Relaxed structures from a DFT study of these cases:
- MoO2Cl2 adsorbed on a full inhibitor layer of ethanol (bound by EtOH → C2H5O* + ½ H2; 5.4 per nm²) on bare Co(0001)
- the reaction MoO2Cl2 → MoO2Cl* + Cl* at a full inhibitor layer of ethanol (bound by EtOH → C2H5O* + ½ H2; 5.4 per nm²) on bare Co(0001)
- the reaction [C2H5O]* + MoO2Cl2 → Cl* + [C2H5O]MoO2Cl at a full inhibitor layer of ethanol (bound by EtOH → C2H5O* + ½ H2; 5.4 per nm²) on bare Co(0001)
- MoO2Cl2 adsorbed on a full inhibitor layer of ethanol (bound by EtOH → C2H5O* + ½ H2; 5.4 per nm²), less one molecule per cell, on bare Co(0001)
- the reaction [C2H5O]* + MoO2Cl2 → Cl* + [C2H5O]MoO2Cl* at a full inhibitor layer of ethanol (bound by EtOH → C2H5O* + ½ H2; 5.4 per nm²), less one molecule per cell, on bare Co(0001)
- the reaction MoO2Cl2 → MoO2Cl* + Cl* at a full inhibitor layer of ethanol (bound by EtOH → C2H5O* + ½ H2; 5.4 per nm²), less one molecule per cell, on bare Co(0001)
- the reaction MoO2Cl2 → MoOCl2* + O* at a full inhibitor layer of ethanol (bound by EtOH → C2H5O* + ½ H2; 5.4 per nm²), less one molecule per cell, on bare Co(0001)

They can include metastable forms and reference structures, such as a clean host or a free molecule. Learned potentials proposed many of the starting structures, and made any amorphous part.

A slab (C14Cl2Co112H35MoO9, net moment 202.6 μB), relaxed in r2SCAN+rVV10 with the first 56 atoms held:
173
Lattice="13.0347 0 0 -6.5174 11.2884 0 0 0 25" pbc="T T F"
Co 3.724 0.537 6
Co 10.242 0.537 6
Co -0.466 1.344 6
Co 6.052 1.344 6
Co 1.862 2.15 6
Co 8.38 2.15 6
Co 4.19 2.957 6
Co 10.707 2.957 6
Co 0 3.763 6
Co 6.517 3.763 6
Co 2.328 4.569 6
Co 8.845 4.569 6
Co -1.862 5.375 6
Co 4.655 5.375 6
Co 0.465 6.182 6
Co 6.983 6.182 6
Co -3.724 6.988 6
Co 2.793 6.988 6
Co -1.397 7.794 6
Co 5.121 7.794 6
Co 0.931 8.601 6
Co 7.448 8.601 6
Co -3.259 9.407 6
Co 3.259 9.407 6
Co -0.931 10.213 6
Co 5.586 10.213 6
Co -5.121 11.02 6
Co 1.397 11.02 6
Co 5.121 0.269 8.001
Co 11.638 0.269 8.001
Co 0.931 1.075 8.001
Co 7.448 1.075 8.001
Co 3.259 1.881 8.001
Co 9.776 1.881 8.001
Co -0.931 2.688 8.001
Co 5.586 2.688 8.001
Co 1.397 3.494 8.001
Co 7.914 3.494 8.001
Co 3.724 4.3 8.001
Co 10.242 4.3 8.001
Co -0.465 5.107 8.001
Co 6.052 5.107 8.001
Co 1.862 5.913 8.001
Co 8.38 5.913 8.001
Co -2.328 6.719 8.001
Co 4.19 6.719 8.001
Co 0 7.526 8.001
Co 6.517 7.526 8.001
Co -4.19 8.332 8.001
Co 2.328 8.332 8.001
Co -1.862 9.138 8.001
Co 4.655 9.138 8.001
Co 0.466 9.945 8.001
Co 6.983 9.945 8.001
Co -3.724 10.751 8.001
Co 2.793 10.751 8.001
Co 3.754 0.59 9.964
Co 6.072 1.36 10.05
Co 0.018 3.771 10.046
Co 6.533 3.778 10.037
Co 8.873 4.566 10.047
Co 4.662 5.393 10.048
Co 0.446 6.202 10.033
Co 6.989 6.181 10.039
Co -3.716 6.979 10.041
Co -3.227 9.4 10.028
Co -5.154 11.03 10.048
Co 1.397 11.027 10.05
Co 10.261 0.548 10.06
Co -0.444 1.341 10.079
Co 1.849 2.134 10.126
Co 8.399 2.137 10.07
Co 4.201 2.976 10.084
Co 10.722 2.957 10.069
Co 2.335 4.564 10.053
Co -1.854 5.38 10.062
Co 2.804 7.007 10.059
Co -1.395 7.817 10.124
Co 5.144 7.791 10.073
Co 0.947 8.602 10.081
Co 7.469 8.609 10.059
Co 3.257 9.424 10.089
Co -0.939 10.226 10.096
Co 5.585 10.214 10.051
Co -3.675 10.833 11.823
Co -0.867 2.682 11.942
Co 7.946 3.484 11.924
Co 1.816 5.932 11.904
Co 11.661 0.248 12.033
Co 5.068 0.3 11.993
Co 7.42 1.078 12.016
Co 3.263 1.903 12.033
Co 5.62 2.759 11.988
Co -0.406 5.103 12.036
Co 6.015 5.072 12.035
Co 8.39 5.888 11.962
Co -2.35 6.725 12.01
Co 4.143 6.684 12.044
Co 6.56 7.55 12.005
Co -4.108 8.328 11.969
Co 4.662 9.11 11.988
Co 0.478 9.948 12.022
Co 6.956 9.887 12.032
Co 2.724 10.759 12.016
Co 9.782 1.931 12.053
Co 1.4 3.529 12.08
Co 3.72 4.341 12.053
Co 10.227 4.252 12.055
Co 0.037 7.547 12.057
Co 2.387 8.337 12.111
Co 0.927 1.032 12.188
Co -1.869 9.166 12.254
O 10.198 0.53 13.403
O 2.846 3.237 13.416
O -1.835 5.39 13.381
O 7.032 6.184 13.365
O 3.89 8.06 13.467
O -0.338 8.887 13.472
O -3.267 8.59 13.749
Cl 5.918 1.425 13.862
O 7.124 9.516 13.981
Mo -4.261 10.176 13.958
O 1.329 0.796 14.143
H 12.533 0.134 14.744
H -0.288 1.888 14.709
H 7.835 4.025 14.681
C 10.138 0.548 14.834
C 2.949 3.293 14.845
C -1.794 5.584 14.799
C 7.38 6.125 14.755
C 4.333 8.107 14.83
H 5.391 8.383 14.82
H 1.769 5.081 14.913
H 4.533 5.978 14.928
H 8.408 6.489 14.855
C -0.336 8.95 14.903
C 0.196 0.942 14.984
H 1.792 8.826 15.042
H 1.575 11.177 14.959
H 8.301 1.635 15.092
H 3.916 3.745 15.086
H -0.791 5.94 15.057
H -2.507 6.376 15.05
H 0.974 7.265 15.129
H 10.739 1.391 15.181
H 2.94 2.267 15.218
H 0.857 3.603 15.212
H 9.946 3.92 15.228
H 6.192 4.382 15.208
H -0.409 10.002 15.187
H 4.09 10.917 15.194
H -1.364 3.539 15.296
C 7.229 4.717 15.275
H 6.735 6.82 15.298
H -1.242 8.452 15.257
H 3.788 8.908 15.338
C 8.736 0.673 15.361
C 1.806 4.105 15.402
C 0.916 8.311 15.439
C -2.111 4.3 15.527
C 4.105 6.788 15.524
H 3.043 6.592 15.655
Cl -2.997 10.816 15.841
H 7.551 4.656 16.318
H 8.749 0.59 16.452
C 0.501 0.918 16.469
H 1.92 4.25 16.479
H 4.58 6.789 16.508
H 0.94 8.36 16.53
H -2.113 4.468 16.607
H 1.247 1.664 16.742
H -5.648 11.231 16.787
H -0.42 1.135 17.019

A slab (C12ClCo112H30O6, net moment 202.5 μB), relaxed in r2SCAN+rVV10 with the first 56 atoms held:
161
Lattice="13.0347 0 0 -6.5174 11.2884 0 0 0 25" pbc="T T F"
Co 3.724 0.537 6
Co 10.242 0.537 6
Co -0.466 1.344 6
Co 6.052 1.344 6
Co 1.862 2.15 6
Co 8.38 2.15 6
Co 4.19 2.957 6
Co 10.707 2.957 6
Co 0 3.763 6
Co 6.517 3.763 6
Co 2.328 4.569 6
Co 8.845 4.569 6
Co -1.862 5.375 6
Co 4.655 5.375 6
Co 0.465 6.182 6
Co 6.983 6.182 6
Co -3.724 6.988 6
Co 2.793 6.988 6
Co -1.397 7.794 6
Co 5.121 7.794 6
Co 0.931 8.601 6
Co 7.448 8.601 6
Co -3.259 9.407 6
Co 3.259 9.407 6
Co -0.931 10.213 6
Co 5.586 10.213 6
Co -5.121 11.02 6
Co 1.397 11.02 6
Co 5.121 0.269 8.001
Co 11.638 0.269 8.001
Co 0.931 1.075 8.001
Co 7.448 1.075 8.001
Co 3.259 1.881 8.001
Co 9.776 1.881 8.001
Co -0.931 2.688 8.001
Co 5.586 2.688 8.001
Co 1.397 3.494 8.001
Co 7.914 3.494 8.001
Co 3.724 4.3 8.001
Co 10.242 4.3 8.001
Co -0.465 5.107 8.001
Co 6.052 5.107 8.001
Co 1.862 5.913 8.001
Co 8.38 5.913 8.001
Co -2.328 6.719 8.001
Co 4.19 6.719 8.001
Co 0 7.526 8.001
Co 6.517 7.526 8.001
Co -4.19 8.332 8.001
Co 2.328 8.332 8.001
Co -1.862 9.138 8.001
Co 4.655 9.138 8.001
Co 0.466 9.945 8.001
Co 6.983 9.945 8.001
Co -3.724 10.751 8.001
Co 2.793 10.751 8.001
Co 3.742 0.564 10.035
Co -0.463 1.349 10.037
Co 6.528 3.775 10.047
Co 4.662 5.384 10.042
Co 0.449 6.205 10.035
Co 7.456 8.595 10.037
Co -3.233 9.418 10.02
Co 5.584 10.22 10.049
Co -5.109 11.027 10.018
Co 10.257 0.548 10.064
Co 6.068 1.354 10.058
Co 8.398 2.142 10.07
Co 1.863 2.169 10.083
Co 4.205 2.963 10.098
Co 10.718 2.964 10.061
Co 0.02 3.778 10.057
Co 2.34 4.566 10.073
Co 8.863 4.58 10.054
Co -1.852 5.38 10.062
Co 6.988 6.185 10.062
Co -3.711 6.987 10.052
Co 2.806 7.001 10.05
Co -1.389 7.804 10.101
Co 5.142 7.795 10.1
Co 0.951 8.604 10.087
Co 3.276 9.423 10.092
Co -0.918 10.232 10.092
Co 1.403 11.026 10.06
Co 0.917 1.037 11.948
Co -0.87 2.687 11.939
Co 7.946 3.491 11.928
Co 1.805 5.927 11.908
Co -4.144 8.379 11.932
Co 7.005 9.948 11.942
Co -3.72 10.766 11.94
Co 11.694 0.249 12.03
Co 5.064 0.299 12.009
Co 7.435 1.073 12.016
Co 3.214 1.873 12.035
Co 9.788 1.93 12.047
Co 5.62 2.743 12.009
Co 10.229 4.258 12.03
Co -0.419 5.109 12.042
Co 6.012 5.081 12.031
Co 8.392 5.912 11.996
Co 4.146 6.677 12.024
Co -2.375 6.758 12.025
Co 6.58 7.597 12.049
Co 2.74 10.75 12.018
Co 1.393 3.513 12.126
Co 3.726 4.321 12.068
Co 0.035 7.555 12.068
Co 2.396 8.336 12.064
Co 4.715 9.124 12.057
Co -1.869 9.163 12.065
Co 0.496 9.932 12.051
O 10.267 0.515 13.373
O -1.869 5.39 13.377
O 6.997 6.185 13.385
O 2.866 3.188 13.456
O 3.828 8.037 13.45
O -0.515 8.91 13.451
Cl 6.007 1.363 13.903
H 8.182 4.21 14.7
C 10.443 0.441 14.787
C -1.853 5.37 14.801
C 7.26 6.149 14.787
C 2.994 2.975 14.867
H -1.017 3.403 14.894
H 4.346 5.828 14.865
C 3.987 7.942 14.862
C -0.75 8.969 14.856
H 3.391 1.967 15.022
H 10.257 3.443 15.012
H 8.172 6.73 14.968
H 4.325 10.736 15.02
H 11.203 1.177 15.068
H 6.469 4.172 15.124
H -0.956 5.904 15.135
H 2.651 6.269 15.065
H 5.021 8.22 15.101
H -1.626 8.348 15.075
H -0.996 10.006 15.111
H 0.955 2.395 15.167
H 3.731 3.689 15.248
H -2.731 5.923 15.158
H 1.866 11.262 15.191
H 8.756 1.69 15.278
C -1.861 3.951 15.315
H 1.248 4.134 15.347
C 7.401 4.724 15.269
C 3.672 6.545 15.341
H 6.437 6.651 15.304
H 0.721 7.473 15.314
H 3.328 8.678 15.334
H 1.318 9.134 15.379
C 9.141 0.694 15.507
C 1.658 3.141 15.546
C 0.466 8.493 15.609
H 7.665 4.702 16.33
H -1.787 3.933 16.406
H 3.778 6.473 16.427
H 9.282 0.61 16.587
H 1.76 3.01 16.626
H 0.291 8.518 16.687
